Relaxed structures from a DFT study of As on Si's site at the C core of the basal 30° Shockley partial in SiC (P63mc)

They can include metastable forms and reference structures, such as a clean host or a free molecule. Learned potentials proposed many of the starting structures, and made any amorphous part.

The defect in the dipole's cell (AsC448Si447, charge -1), relaxed in r2SCAN:
896
Lattice="19.1785 -20.1684 -0.681 18.2296 20.1684 0.7312 0 0 12.3107" pbc="T T T"
Si 11.873 0.27 0.049
Si 20.818 -2.199 0.135
C 15.393 -0.33 0.086
C 17.269 -17.957 0.191
Si 20.832 -17.332 0.194
C 20.897 -5.353 0.244
Si 19.106 -4.729 0.231
C 19.052 -2.834 0.16
C 24.431 -2.799 0.187
Si 15.493 -2.219 0.194
Si 26.208 -2.136 0.199
C 15.553 -15.434 0.289
C 20.889 -15.441 0.252
Si 19.115 -14.812 0.263
C 19.145 -12.914 0.298
C 24.507 -12.925 0.323
Si 15.589 -12.291 0.33
Si 20.929 -12.291 0.299
C 15.594 -10.404 0.328
C 20.934 -10.397 0.307
Si 17.371 -9.774 0.306
Si 22.715 -9.762 0.328
C 17.362 -7.879 0.287
C 22.706 -7.859 0.32
Si 15.584 -7.263 0.3
Si 20.919 -7.244 0.286
C 15.563 -5.376 0.273
Si 13.784 -4.758 0.313
Si 24.473 -4.695 0.28
C 13.743 -2.865 0.276
Si 10.249 -2.322 0.338
C 13.809 -12.904 0.369
C 10.258 -10.392 0.428
C 26.289 -10.399 0.388
Si 12.039 -9.777 0.378
C 12.034 -7.894 0.357
Si 10.254 -7.289 0.417
Si 26.285 -7.21 0.394
C 10.25 -5.415 0.42
C 26.28 -5.298 0.36
Si 28.071 -9.765 0.454
C 28.067 -7.853 0.478
Si 8.479 -4.792 0.495
Si 29.895 -4.697 0.544
C 8.486 -2.911 0.533
C 31.673 -5.35 0.597
C 29.939 -2.801 0.604
Si 4.992 -2.223 0.646
Si 8.672 0.261 0.612
C 3.217 -2.848 0.66
Si 31.753 -2.19 0.689
C 5.074 -0.33 0.739
C 31.879 -0.297 0.837
Si 3.319 0.317 0.77
Si 35.42 0.324 0.835
Si 30.143 0.346 0.911
C 3.425 2.203 0.869
Si 7.046 2.791 0.935
C 8.851 2.12 0.988
C 30.201 2.243 1.027
Si 33.74 2.845 0.962
C 7.093 4.688 1
Si 5.302 5.338 0.969
Si 7.114 7.864 1.049
Si 28.481 2.971 1.144
Si 10.698 5.303 1.132
Si 32.02 5.372 1.073
C 10.694 7.216 1.133
C 28.49 4.827 1.165
Si 26.711 5.418 1.243
C 26.71 7.297 1.234
Si 12.474 7.856 1.211
Si 28.49 7.902 1.175
C 12.466 9.756 1.218
Si 24.927 10.397 1.228
C 24.928 12.279 1.221
Si 12.472 12.925 1.248
C 24.997 2.253 1.317
C 12.499 4.687 1.261
C 23.182 4.753 1.323
Si 16.077 5.349 1.329
Si 21.405 5.371 1.344
C 16.054 7.246 1.286
C 21.385 7.264 1.311
Si 17.829 7.876 1.306
Si 23.155 7.895 1.286
C 17.819 9.765 1.292
C 23.15 9.775 1.266
Si 14.249 10.391 1.262
Si 19.596 10.398 1.292
C 14.253 12.291 1.281
C 19.603 12.291 1.297
Si 17.826 12.915 1.306
Si 23.157 12.906 1.268
C 17.852 14.804 1.337
C 23.172 14.788 1.298
Si 16.079 15.439 1.337
Si 21.406 15.429 1.333
Si 25.074 0.353 1.438
C 14.34 2.191 1.421
C 19.705 2.216 1.428
Si 12.524 2.791 1.355
Si 17.917 2.837 1.426
Si 23.223 2.865 1.373
C 17.866 4.726 1.359
C 16.131 17.333 1.398
Si 17.92 17.966 1.413
C 23.342 -0.297 1.528
Si 19.806 0.321 1.535
C 18.001 19.858 1.491
C 18.058 -0.322 1.575
Si 14.453 0.3 1.6
C 19.93 -17.959 1.718
Si 18.167 -17.328 1.738
C 16.394 -2.847 1.733
C 21.729 -2.822 1.697
Si 18.151 -2.21 1.688
Si 23.501 -2.181 1.691
C 12.663 -0.353 1.692
C 18.217 -15.439 1.796
Si 16.449 -14.808 1.828
Si 21.794 -14.816 1.801
C 21.823 -12.915 1.836
Si 18.256 -12.292 1.841
C 18.262 -10.402 1.844
Si 20.041 -9.769 1.842
C 14.695 -7.882 1.848
C 20.031 -7.871 1.827
Si 18.249 -7.254 1.818
C 18.226 -5.365 1.782
C 23.582 -5.333 1.821
Si 16.442 -4.74 1.794
Si 21.782 -4.717 1.777
C 27.206 -2.72 1.818
Si 12.831 -2.235 1.808
C 16.475 -12.913 1.861
Si 12.928 -12.278 1.918
Si 23.61 -12.294 1.859
C 12.929 -10.399 1.909
C 23.612 -10.394 1.873
Si 14.705 -9.774 1.87
Si 25.394 -9.758 1.918
C 25.388 -7.845 1.922
Si 12.915 -7.269 1.884
Si 23.598 -7.229 1.863
C 12.895 -5.381 1.867
Si 11.115 -4.761 1.943
Si 27.191 -4.653 1.905
C 11.068 -2.833 1.948
Si 9.366 -9.777 1.976
C 9.362 -7.9 1.961
Si 7.588 -7.28 2.021
Si 28.966 -7.222 2.035
C 7.596 -5.404 2.043
C 28.975 -5.316 2.052
Si 5.835 -4.753 2.102
Si 7.66 -2.262 2.115
Si 29.052 -2.157 2.144
Si 32.581 -4.721 2.159
C 5.874 -2.859 2.157
C 32.631 -2.825 2.227
Si 2.344 -2.207 2.211
C 7.823 -0.372 2.189
Si 34.431 -2.199 2.264
C 2.419 -0.316 2.286
Si 0.665 0.322 2.311
Si 6.021 0.295 2.27
Si 27.635 0.55 2.348
C 34.52 -0.306 2.363
Si 32.762 0.332 2.402
C 6.126 2.176 2.438
Si 4.343 2.824 2.426
C 29.273 -0.292 2.456
C 32.844 2.219 2.497
C 4.396 4.716 2.49
Si 9.788 2.739 2.622
Si 31.094 2.861 2.568
C 9.793 4.653 2.635
C 31.126 4.75 2.617
Si 8.002 5.315 2.566
C 8.012 7.227 2.593
C 27.618 2.369 2.707
Si 29.373 5.416 2.697
C 29.379 7.295 2.706
Si 9.795 7.853 2.661
C 9.789 9.759 2.683
Si 11.57 10.395 2.747
Si 25.852 2.917 2.827
C 25.827 4.791 2.8
Si 13.397 5.332 2.802
Si 24.055 5.395 2.846
C 13.378 7.233 2.765
C 24.044 7.281 2.822
Si 15.155 7.867 2.813
Si 20.494 7.883 2.847
Si 25.819 7.901 2.779
C 15.145 9.759 2.807
C 20.486 9.769 2.829
C 25.816 9.776 2.759
Si 16.926 10.394 2.829
Si 22.262 10.401 2.809
C 11.57 12.302 2.772
C 16.931 12.29 2.841
C 22.267 12.288 2.809
Si 15.152 12.916 2.83
Si 20.494 12.914 2.837
C 11.609 2.137 2.891
C 22.355 2.23 2.931
Si 15.24 2.826 2.949
C 15.192 4.714 2.868
C 20.527 4.736 2.894
Si 18.746 5.361 2.891
C 18.722 7.255 2.851
C 15.177 14.807 2.861
C 20.515 14.799 2.867
Si 18.747 15.436 2.885
C 18.793 17.328 2.942
C 26.053 -0.247 2.992
Si 22.446 0.335 3.048
C 17.037 2.206 2.974
Si 20.576 2.847 2.953
C 15.403 -0.334 3.131
C 20.698 -0.311 3.094
Si 17.15 0.311 3.089
C 19.05 -2.834 3.241
Si 20.815 -2.199 3.215
C 17.269 -17.956 3.268
Si 20.834 -17.333 3.269
C 20.89 -15.442 3.329
Si 19.115 -14.812 3.341
C 15.564 -5.377 3.347
C 20.896 -5.353 3.323
Si 19.105 -4.729 3.31
C 13.743 -2.869 3.333
C 24.448 -2.786 3.264
Si 15.492 -2.222 3.259
Si 26.236 -2.117 3.282
Si 11.793 0.258 3.293
C 15.554 -15.434 3.366
C 13.809 -12.904 3.446
C 19.145 -12.914 3.376
C 24.504 -12.923 3.4
Si 15.589 -12.291 3.406
Si 20.929 -12.291 3.376
C 15.594 -10.404 3.403
C 20.934 -10.397 3.384
Si 17.371 -9.774 3.383
Si 22.715 -9.763 3.405
C 12.034 -7.894 3.434
C 17.363 -7.88 3.363
C 22.706 -7.861 3.398
Si 15.584 -7.263 3.377
Si 20.919 -7.245 3.364
C 26.283 -5.298 3.436
Si 13.784 -4.76 3.385
Si 24.479 -4.689 3.357
C 10.257 -10.391 3.507
C 26.289 -10.4 3.466
Si 12.039 -9.777 3.454
Si 28.071 -9.765 3.531
Si 10.254 -7.29 3.485
Si 26.285 -7.21 3.47
C 10.248 -5.418 3.49
C 28.067 -7.853 3.555
Si 8.476 -4.794 3.581
Si 29.893 -4.699 3.626
C 8.474 -2.921 3.64
Si 10.228 -2.316 3.594
C 31.672 -5.35 3.675
C 3.218 -2.847 3.732
C 29.935 -2.803 3.694
Si 4.995 -2.22 3.713
Si 31.748 -2.185 3.774
C 5.079 -0.328 3.781
Si 3.324 0.316 3.827
Si 8.591 0.269 3.832
C 31.859 -0.293 3.933
Si 35.422 0.324 3.913
C 3.427 2.202 3.943
Si 30.103 0.354 4.006
Si 7.031 2.806 4.018
Si 33.74 2.846 4.039
Si 5.299 5.341 4.046
C 8.813 2.141 4.082
C 30.204 2.241 4.111
C 7.084 4.698 4.079
Si 7.113 7.863 4.126
C 10.217 -0.506 4.151
Si 28.475 2.927 4.231
C 28.486 4.803 4.247
Si 10.698 5.301 4.203
Si 32.021 5.372 4.15
C 10.694 7.215 4.209
C 12.504 4.691 4.332
Si 26.714 5.413 4.321
C 26.711 7.294 4.311
Si 12.474 7.855 4.288
Si 28.49 7.904 4.253
C 12.466 9.756 4.295
C 23.15 9.775 4.343
Si 14.249 10.391 4.34
Si 24.927 10.397 4.305
C 24.928 12.279 4.298
Si 12.472 12.925 4.326
Si 23.157 12.907 4.343
C 24.997 2.262 4.391
Si 12.536 2.799 4.421
Si 23.224 2.866 4.448
C 17.865 4.725 4.437
C 23.182 4.754 4.4
Si 16.076 5.348 4.407
Si 21.405 5.372 4.421
C 16.053 7.245 4.364
C 21.384 7.264 4.388
Si 17.828 7.875 4.383
Si 23.155 7.895 4.363
C 17.818 9.764 4.37
Si 19.596 10.398 4.37
C 14.253 12.291 4.359
C 19.602 12.291 4.375
Si 17.826 12.915 4.384
C 17.852 14.803 4.415
C 23.173 14.789 4.37
Si 16.08 15.438 4.414
Si 21.407 15.43 4.408
Si 25.112 0.37 4.499
C 14.357 2.192 4.492
C 19.703 2.215 4.507
Si 17.915 2.835 4.505
C 16.131 17.332 4.475
Si 17.92 17.966 4.491
C 23.362 -0.288 4.588
Si 19.797 0.32 4.615
C 18.002 19.858 4.569
C 12.848 -0.369 4.749
C 18.041 -0.32 4.656
Si 14.537 0.299 4.661
C 19.933 -17.96 4.795
Si 18.168 -17.329 4.816
C 16.383 -2.843 4.812
C 21.734 -2.819 4.772
Si 18.144 -2.209 4.766
Si 23.506 -2.173 4.764
C 18.217 -15.439 4.874
Si 16.449 -14.808 4.906
Si 21.791 -14.812 4.879
C 16.474 -12.912 4.939
C 21.822 -12.912 4.914
Si 18.256 -12.292 4.919
Si 23.61 -12.294 4.937
C 18.261 -10.401 4.921
Si 14.709 -9.779 4.947
Si 20.04 -9.769 4.92
C 14.706 -7.894 4.926
C 20.03 -7.871 4.905
Si 18.247 -7.254 4.896
Si 23.598 -7.229 4.939
C 12.928 -5.42 4.944
C 18.222 -5.364 4.86
C 23.583 -5.333 4.896
Si 16.437 -4.738 4.872
Si 21.785 -4.716 4.854
C 27.197 -2.73 4.899
Si 12.876 -2.261 4.88
Si 12.928 -12.277 4.995
C 12.93 -10.397 4.986
C 23.612 -10.394 4.952
Si 25.395 -9.758 4.995
C 9.365 -7.893 5.04
C 25.388 -7.845 4.999
Si 12.931 -7.289 4.961
Si 11.155 -4.84 5.016
Si 27.189 -4.656 4.983
C 11.168 -3.009 5.017
Si 9.367 -9.774 5.054
Si 7.587 -7.282 5.099
Si 28.965 -7.223 5.113
C 7.588 -5.409 5.121
C 28.973 -5.32 5.13
Si 5.826 -4.759 5.179
Si 32.582 -4.722 5.236
C 5.841 -2.872 5.236
Si 7.598 -2.254 5.191
Si 29.023 -2.146 5.224
C 32.636 -2.828 5.303
Si 2.35 -2.208 5.287
Si 34.433 -2.199 5.341
C 7.61 -0.363 5.286
C 2.435 -0.316 5.362
C 34.526 -0.307 5.438
Si 0.672 0.321 5.388
Si 5.924 0.308 5.355
C 29.16 -0.262 5.517
Si 32.774 0.333 5.47
C 6.101 2.188 5.519
Si 4.333 2.835 5.504
C 32.848 2.221 5.574
Si 31.098 2.863 5.642
C 4.39 4.722 5.569
Si 8.004 5.315 5.64
Si 9.804 2.75 5.683
C 9.798 4.658 5.71
C 31.127 4.752 5.694
C 8.012 7.226 5.671
Si 9.795 7.852 5.738
C 27.59 2.372 5.78
Si 29.374 5.418 5.766
C 13.376 7.231 5.843
C 29.379 7.296 5.781
C 9.789 9.758 5.761
C 25.817 9.778 5.836
Si 11.57 10.395 5.825
C 10.245 -0.514 5.888
C 11.639 2.155 5.949
Si 25.837 2.928 5.901
C 15.19 4.713 5.949
C 25.821 4.798 5.879
Si 13.394 5.329 5.882
Si 24.052 5.399 5.924
C 18.722 7.255 5.929
C 24.043 7.283 5.9
Si 15.155 7.866 5.891
Si 20.495 7.883 5.925
Si 25.819 7.902 5.856
C 15.145 9.759 5.885
C 20.487 9.769 5.907
Si 16.925 10.394 5.906
Si 22.262 10.401 5.886
C 11.569 12.302 5.85
C 16.931 12.29 5.918
C 22.268 12.289 5.886
Si 15.152 12.916 5.907
Si 20.494 12.914 5.914
C 15.178 14.806 5.938
C 20.516 14.8 5.944
C 25.946 -0.285 6.048
C 22.359 2.23 6.008
Si 15.236 2.825 6.028
Si 20.578 2.847 6.03
C 20.528 4.735 5.972
Si 18.747 5.36 5.968
Si 18.748 15.436 5.962
C 18.796 17.329 6.019
Si 22.457 0.336 6.115
Si 27.589 0.554 6.144
C 17.035 2.206 6.056
C 15.396 -0.33 6.241
C 20.707 -0.311 6.167
Si 11.87 0.269 6.196
Si 17.146 0.312 6.186
C 17.269 -17.957 6.346
Si 20.831 -17.332 6.348
C 19.052 -2.834 6.316
C 24.431 -2.799 6.343
Si 15.493 -2.219 6.349
Si 20.818 -2.199 6.29
C 15.553 -15.434 6.444
C 20.889 -15.441 6.407
Si 19.115 -14.812 6.419
C 17.362 -7.879 6.442
Si 20.919 -7.244 6.442
C 15.563 -5.376 6.428
C 20.897 -5.353 6.4
Si 19.106 -4.729 6.386
Si 24.473 -4.695 6.436
C 13.742 -2.864 6.431
Si 26.208 -2.136 6.354
C 13.809 -12.904 6.524
C 19.145 -12.914 6.453
C 24.506 -12.925 6.478
Si 15.589 -12.291 6.486
Si 20.929 -12.291 6.454
C 15.594 -10.404 6.484
C 20.934 -10.397 6.462
C 26.289 -10.399 6.543
Si 12.039 -9.777 6.533
Si 17.371 -9.774 6.461
Si 22.715 -9.762 6.483
C 12.034 -7.894 6.512
C 22.706 -7.859 6.475
Si 15.584 -7.263 6.455
Si 26.285 -7.21 6.549
C 26.28 -5.298 6.516
Si 13.784 -4.758 6.466
Si 10.249 -2.317 6.486
C 10.258 -10.392 6.584
Si 28.071 -9.765 6.609
C 28.067 -7.853 6.634
Si 10.254 -7.289 6.572
C 10.25 -5.416 6.575
Si 8.479 -4.793 6.644
Si 29.895 -4.697 6.699
C 8.487 -2.913 6.681
Si 8.67 0.261 6.711
C 31.673 -5.35 6.752
C 3.216 -2.848 6.815
C 29.939 -2.801 6.759
Si 4.991 -2.224 6.795
Si 31.753 -2.19 6.845
C 5.066 -0.331 6.888
Si 3.315 0.317 6.922
C 31.879 -0.297 6.992
Si 35.419 0.324 6.991
C 3.424 2.203 7.024
Si 30.143 0.346 7.066
C 8.849 2.115 7.142
Si 7.044 2.789 7.084
Si 33.74 2.845 7.118
Si 5.302 5.337 7.123
C 30.201 2.243 7.182
C 7.093 4.687 7.155
Si 32.02 5.372 7.228
Si 7.114 7.864 7.203
Si 28.481 2.971 7.299
C 28.49 4.827 7.321
Si 10.697 5.302 7.28
C 10.694 7.216 7.287
Si 28.49 7.902 7.33
C 12.498 4.687 7.415
Si 26.711 5.418 7.398
C 16.054 7.246 7.441
C 26.71 7.297 7.389
Si 12.474 7.856 7.366
Si 23.155 7.895 7.441
C 12.466 9.756 7.373
C 17.819 9.765 7.448
C 23.15 9.775 7.421
Si 14.249 10.391 7.417
Si 19.596 10.398 7.447
Si 24.927 10.397 7.383
C 14.253 12.291 7.436
C 24.928 12.279 7.377
Si 12.472 12.925 7.403
Si 23.156 12.905 7.422
C 24.997 2.253 7.472
Si 12.524 2.79 7.501
Si 23.223 2.865 7.528
C 17.866 4.726 7.514
C 23.182 4.753 7.479
Si 16.077 5.349 7.484
Si 21.405 5.371 7.499
C 21.385 7.264 7.466
Si 17.829 7.876 7.461
C 19.603 12.291 7.453
Si 17.826 12.915 7.462
C 17.851 14.803 7.492
C 23.171 14.788 7.451
Si 16.079 15.439 7.492
Si 21.406 15.428 7.488
Si 25.074 0.353 7.594
C 14.34 2.191 7.575
C 19.705 2.216 7.583
Si 17.917 2.837 7.582
C 16.131 17.333 7.553
Si 17.92 17.966 7.569
C 18.001 19.858 7.646
C 18.059 -0.322 7.731
C 23.342 -0.297 7.683
Si 19.807 0.321 7.691
Si 18.151 -2.21 7.843
Si 23.501 -2.181 7.847
C 12.664 -0.353 7.846
Si 14.456 0.301 7.753
C 19.93 -17.96 7.873
Si 18.167 -17.328 7.894
C 18.226 -5.365 7.937
Si 16.443 -4.74 7.949
Si 21.782 -4.717 7.933
C 16.394 -2.847 7.888
C 21.729 -2.822 7.852
C 18.217 -15.439 7.952
Si 16.449 -14.808 7.983
Si 21.793 -14.815 7.956
C 16.475 -12.913 8.016
C 21.823 -12.914 7.992
Si 18.256 -12.292 7.996
Si 23.61 -12.293 8.013
C 18.262 -10.402 7.999
C 23.612 -10.394 8.028
Si 14.705 -9.774 8.025
Si 20.041 -9.769 7.998
C 14.695 -7.881 8.004
C 20.031 -7.871 7.982
Si 12.915 -7.269 8.039
Si 18.249 -7.254 7.974
Si 23.598 -7.229 8.019
C 12.895 -5.381 8.022
C 23.582 -5.333 7.977
C 27.206 -2.72 7.973
Si 12.833 -2.235 7.962
Si 12.928 -12.278 8.073
C 12.929 -10.398 8.064
Si 9.366 -9.777 8.131
Si 25.395 -9.758 8.073
C 9.362 -7.9 8.117
C 25.388 -7.845 8.077
Si 11.116 -4.763 8.095
Si 27.191 -4.653 8.061
C 11.068 -2.832 8.102
Si 7.588 -7.28 8.175
Si 28.966 -7.222 8.19
C 7.596 -5.402 8.197
C 28.975 -5.316 8.207
Si 5.832 -4.758 8.255
Si 32.581 -4.721 8.315
C 5.869 -2.863 8.311
Si 7.654 -2.291 8.256
Si 29.052 -2.157 8.3
C 7.794 -0.391 8.296
C 32.631 -2.825 8.382
Si 2.344 -2.208 8.365
Si 34.431 -2.199 8.42
C 2.418 -0.316 8.441
Si 5.988 0.299 8.412
C 34.52 -0.306 8.519
Si 0.664 0.322 8.467
Si 27.635 0.55 8.504
C 29.273 -0.292 8.611
Si 32.762 0.332 8.557
C 6.124 2.175 8.592
Si 4.338 2.826 8.58
C 4.395 4.716 8.646
C 32.844 2.219 8.652
Si 9.8 2.756 8.749
Si 31.094 2.861 8.723
Si 8.001 5.319 8.718
C 8.012 7.228 8.748
C 9.792 4.658 8.789
C 31.126 4.75 8.773
Si 9.795 7.853 8.816
C 9.789 9.759 8.838
C 27.618 2.369 8.862
Si 29.373 5.416 8.852
C 13.377 7.233 8.92
C 29.379 7.295 8.862
Si 25.819 7.901 8.934
C 25.816 9.776 8.914
Si 11.57 10.395 8.903
C 11.57 12.302 8.928
C 11.607 2.138 9.045
Si 25.852 2.917 8.982
C 15.192 4.714 9.024
C 20.527 4.736 9.05
C 25.827 4.791 8.955
Si 13.397 5.332 8.956
Si 18.746 5.361 9.046
Si 24.055 5.395 9.002
C 18.722 7.255 9.007
C 24.044 7.281 8.978
Si 15.155 7.867 8.968
Si 20.494 7.883 9.002
C 15.145 9.759 8.963
C 20.486 9.769 8.985
Si 16.926 10.394 8.984
Si 22.262 10.4 8.964
C 16.931 12.29 8.996
C 22.267 12.288 8.964
Si 15.152 12.916 8.985
Si 20.493 12.913 8.992
C 15.177 14.807 9.016
C 20.515 14.799 9.022
Si 18.747 15.436 9.04
C 26.053 -0.247 9.147
C 17.037 2.206 9.13
C 22.355 2.23 9.086
Si 15.239 2.826 9.104
Si 20.576 2.848 9.108
C 18.793 17.328 9.097
C 20.699 -0.311 9.249
Si 17.15 0.311 9.244
Si 22.446 0.335 9.203
C 15.403 -0.334 9.286
C 17.269 -17.956 9.423
Si 20.832 -17.333 9.424
C 19.05 -2.834 9.396
C 24.448 -2.786 9.419
Si 15.494 -2.223 9.414
Si 20.815 -2.199 9.371
Si 26.236 -2.117 9.438
Si 11.814 0.269 9.441
C 15.554 -15.434 9.521
C 20.89 -15.442 9.485
Si 19.115 -14.812 9.496
C 19.145 -12.914 9.531
Si 20.929 -12.291 9.531
C 20.934 -10.397 9.54
Si 17.372 -9.774 9.538
C 17.363 -7.88 9.518
Si 15.584 -7.263 9.533
Si 20.919 -7.245 9.52
C 15.564 -5.377 9.502
C 20.896 -5.353 9.479
Si 13.785 -4.761 9.54
Si 19.105 -4.729 9.465
Si 24.479 -4.689 9.513
C 13.744 -2.869 9.488
C 13.809 -12.904 9.602
C 24.504 -12.92 9.556
Si 15.589 -12.291 9.562
C 15.594 -10.404 9.558
C 26.289 -10.399 9.621
Si 12.039 -9.777 9.609
Si 22.715 -9.763 9.561
C 12.033 -7.893 9.589
C 22.706 -7.861 9.553
Si 10.253 -7.29 9.64
Si 26.285 -7.21 9.626
C 10.248 -5.416 9.646
C 26.283 -5.298 9.592
C 10.257 -10.39 9.662
Si 28.072 -9.765 9.687
C 28.067 -7.853 9.711
Si 8.475 -4.799 9.736
Si 10.234 -2.34 9.746
C 31.672 -5.35 9.83
Si 29.893 -4.699 9.782
C 8.473 -2.914 9.794
C 29.935 -2.803 9.849
C 3.218 -2.847 9.887
Si 4.993 -2.224 9.868
Si 31.748 -2.185 9.929
C 5.081 -0.329 9.937
Si 3.319 0.316 9.982
As 8.575 0.279 9.969
C 31.859 -0.293 10.088
Si 35.422 0.324 10.068
C 3.427 2.202 10.099
Si 30.103 0.354 10.162
C 8.815 2.195 10.236
Si 7.004 2.826 10.171
Si 33.74 2.846 10.195
C 7.084 4.705 10.234
Si 5.296 5.345 10.201
C 10.238 -0.516 10.34
C 30.204 2.241 10.266
Si 32.021 5.372 10.305
Si 7.113 7.864 10.281
Si 28.475 2.927 10.386
C 28.486 4.803 10.402
Si 10.698 5.303 10.359
C 10.694 7.216 10.364
Si 12.475 7.856 10.443
Si 28.49 7.904 10.408
C 24.997 2.262 10.546
C 12.504 4.692 10.487
Si 26.714 5.413 10.476
C 16.053 7.245 10.519
C 21.385 7.264 10.543
C 26.711 7.294 10.467
Si 17.828 7.875 10.539
Si 23.155 7.895 10.518
C 12.466 9.756 10.451
C 17.818 9.764 10.525
C 23.15 9.775 10.498
Si 14.249 10.391 10.495
Si 19.596 10.398 10.525
Si 24.927 10.398 10.46
C 14.253 12.292 10.514
C 19.603 12.291 10.531
C 24.929 12.28 10.453
Si 12.472 12.925 10.481
Si 17.826 12.915 10.54
Si 23.156 12.905 10.498
C 23.172 14.788 10.526
C 14.355 2.192 10.647
Si 12.537 2.802 10.579
Si 23.224 2.866 10.603
C 17.865 4.725 10.592
C 23.182 4.754 10.556
Si 16.076 5.348 10.562
Si 21.405 5.372 10.576
C 17.852 14.803 10.57
Si 16.08 15.438 10.57
Si 21.406 15.429 10.563
C 16.132 17.332 10.63
Si 17.92 17.966 10.647
C 23.362 -0.288 10.744
Si 25.112 0.37 10.654
C 19.702 2.215 10.662
Si 17.914 2.835 10.66
C 18.002 19.858 10.726
C 18.041 -0.321 10.811
Si 14.537 0.298 10.816
Si 19.797 0.32 10.77
C 21.734 -2.819 10.927
Si 18.144 -2.209 10.921
Si 23.506 -2.173 10.919
C 12.844 -0.371 10.904
C 19.933 -17.96 10.951
Si 18.168 -17.329 10.972
C 18.217 -15.439 11.029
Si 21.791 -14.811 11.035
C 18.222 -5.364 11.015
Si 16.437 -4.739 11.027
Si 21.785 -4.716 11.009
C 16.383 -2.843 10.967
Si 12.88 -2.265 11.037
Si 16.449 -14.808 11.061
C 16.474 -12.912 11.094
C 21.822 -12.912 11.07
Si 18.256 -12.292 11.074
Si 23.609 -12.293 11.093
C 12.93 -10.397 11.142
C 18.261 -10.401 11.077
C 23.612 -10.394 11.107
Si 14.71 -9.779 11.103
Si 20.04 -9.769 11.076
C 14.706 -7.894 11.081
C 20.03 -7.871 11.06
Si 12.931 -7.289 11.117
Si 18.247 -7.254 11.052
Si 23.598 -7.229 11.095
C 12.928 -5.42 11.1
C 23.583 -5.333 11.051
Si 27.189 -4.656 11.139
C 27.197 -2.73 11.054
Si 12.928 -12.277 11.15
Si 9.367 -9.773 11.209
Si 25.395 -9.757 11.151
C 9.365 -7.892 11.195
C 25.389 -7.845 11.155
Si 11.155 -4.842 11.173
C 11.168 -3.008 11.175
Si 7.587 -7.281 11.255
Si 28.965 -7.223 11.268
C 7.589 -5.406 11.278
C 28.973 -5.32 11.286
Si 5.823 -4.762 11.335
Si 32.582 -4.722 11.391
C 5.838 -2.874 11.392
Si 7.595 -2.279 11.354
Si 2.351 -2.208 11.444
Si 29.023 -2.146 11.379
C 32.636 -2.828 11.458
Si 34.433 -2.199 11.496
C 7.603 -0.372 11.471
C 2.437 -0.315 11.519
Si 0.673 0.321 11.544
Si 5.906 0.316 11.516
C 34.526 -0.307 11.594
Si 32.774 0.333 11.626
C 29.16 -0.262 11.672
C 6.103 2.189 11.674
C 32.848 2.221 11.729
Si 4.33 2.837 11.66
C 4.39 4.724 11.724
Si 31.098 2.863 11.797
C 31.127 4.752 11.849
Si 8.004 5.319 11.799
C 8.012 7.228 11.827
C 27.59 2.372 11.936
Si 9.821 2.765 11.866
C 9.799 4.664 11.868
Si 29.374 5.418 11.921
C 29.38 7.296 11.936
Si 9.796 7.853 11.894
C 9.789 9.759 11.916
C 10.243 -0.513 12.05
C 25.821 4.798 12.035
Si 13.394 5.329 12.038
C 13.376 7.231 11.999
Si 15.155 7.866 12.046
Si 25.819 7.902 12.011
C 15.145 9.759 12.04
C 25.817 9.778 11.992
Si 11.57 10.395 11.98
Si 22.262 10.401 12.042
C 11.569 12.302 12.005
C 22.268 12.29 12.042
C 11.643 2.155 12.107
Si 25.837 2.928 12.057
C 15.19 4.713 12.104
C 20.528 4.735 12.127
Si 18.747 5.36 12.123
Si 24.052 5.399 12.079
C 18.722 7.255 12.084
C 24.043 7.284 12.055
Si 20.495 7.883 12.08
C 20.487 9.769 12.062
Si 16.925 10.394 12.062
C 16.931 12.29 12.074
Si 15.152 12.916 12.063
Si 20.494 12.914 12.07
C 15.178 14.806 12.094
C 20.517 14.8 12.1
Si 18.748 15.436 12.118
C 25.946 -0.285 12.203
C 17.034 2.206 12.211
C 22.359 2.23 12.163
Si 15.235 2.825 12.185
Si 20.578 2.847 12.185
C 18.797 17.33 12.175
C 20.707 -0.311 12.322
Si 17.145 0.312 12.342
Si 22.457 0.336 12.27
Si 27.589 0.554 12.299
